Relaxed surfaces of UPt5 (F-43m)

Miller indices refer to the conventional cell with roughly a = 7.4 Å. A slab's termination, or an adsorbate's site, needn't be the most stable one. Unless it was free, the lattice is the bulk crystal's, which may come from another functional.

A (111) slab (10 Pt and 2 U atoms, net moment 2.6 μB), relaxed in RPBE with the first 6 atoms held:
12
Lattice="5.3243 0 0 -2.6621 4.611 0 0 0 22.4856" pbc="T T F"
Pt 2.662 0.004 10.428
Pt 1.334 2.304 10.428
Pt 3.99 2.304 10.428
Pt 0 0 12.057
Pt 2.662 1.537 12.597
U 0 3.074 13.144
Pt 2.662 1.537 8.045
Pt 0 3.074 8.155
U 0 0 8.908
Pt 1.315 0.759 14.75
Pt 4.009 0.759 14.75
Pt 2.662 3.092 14.75

A (111) slab (10 Pt and 2 U atoms, net moment 2.6 μB), relaxed in RPBE with the first 6 atoms held:
12
Lattice="5.3243 0 0 -2.6621 4.611 0 0 0 22.4856" pbc="T T F"
Pt 2.662 1.537 6.795
Pt 0 3.074 6.905
U 0 0 7.658
Pt 2.662 0.004 9.178
Pt 1.334 2.304 9.178
Pt 3.99 2.304 9.178
Pt 0 0 10.641
Pt 2.662 1.537 11.355
U 0 3.074 11.872
Pt 1.312 0.758 13.493
Pt 4.012 0.758 13.493
Pt 2.662 3.095 13.493

A (111) slab with H added as an adsorbate (1 H, 10 Pt and 2 U atoms, net moment 2.7 μB), relaxed in RPBE with the first 6 atoms held:
13
Lattice="5.3243 0 0 -2.6621 4.611 0 0 0 22.4856" pbc="T T F"
Pt 1.315 0.759 6.486
Pt 4.009 0.759 6.486
Pt 2.662 3.092 6.486
U 0 3.074 8.092
Pt 2.662 1.537 8.639
Pt 0 0 9.178
Pt -1.327 2.308 10.801
Pt 1.326 2.308 10.801
Pt -0.001 4.606 10.801
U 0 0 12.286
Pt -0.001 3.074 13.058
Pt 2.661 1.536 13.217
H 2.655 1.533 14.787

A (111) slab with H added as an adsorbate (1 H, 10 Pt and 2 U atoms, net moment 2.6 μB), relaxed in RPBE with the first 6 atoms held:
13
Lattice="5.3243 0 0 -2.6621 4.611 0 0 0 22.4856" pbc="T T F"
Pt 1.315 0.759 6.486
Pt 4.009 0.759 6.486
Pt 2.662 3.092 6.486
U 0 3.074 8.092
Pt 2.662 1.537 8.639
Pt 0 0 9.178
Pt 0 4.495 10.704
Pt 1.324 2.201 10.861
Pt 4 2.201 10.861
U 2.662 4.532 12.271
Pt 0 3.128 13.107
Pt 2.662 1.343 13.175
H 2.662 0.01 14.264

A (111) slab with CO added as an adsorbate (1 C, 1 O, 10 Pt and 2 U atoms, net moment 3.1 μB), relaxed in RPBE with the first 6 atoms held:
14
Lattice="5.3243 0 0 -2.6621 4.611 0 0 0 22.4856" pbc="T T F"
Pt 1.315 0.759 6.486
Pt 4.009 0.759 6.486
Pt 2.662 3.092 6.486
U 0 3.074 8.092
Pt 2.662 1.537 8.639
Pt 0 0 9.178
Pt 2.661 0.003 10.829
Pt 1.333 2.304 10.829
Pt 3.99 2.304 10.83
U 0 0 12.229
Pt -0.001 3.074 13.084
Pt 2.662 1.536 13.261
C 2.659 1.534 15.102
O 2.657 1.529 16.263

A (111) slab (10 Pt and 2 U atoms, net moment 2.4 μB), relaxed in RPBE with the first 6 atoms held:
12
Lattice="5.3243 0 0 -2.6621 4.611 0 0 0 22.4856" pbc="T T F"
Pt 1.315 0.759 6.486
Pt 4.009 0.759 6.486
Pt 2.662 3.092 6.486
U 0 3.074 8.092
Pt 2.662 1.537 8.639
Pt 0 0 9.178
Pt -1.324 2.309 10.785
Pt 1.324 2.309 10.785
Pt 0 4.603 10.785
U 0 0 12.322
Pt 0 3.074 13.068
Pt 2.662 1.537 13.167
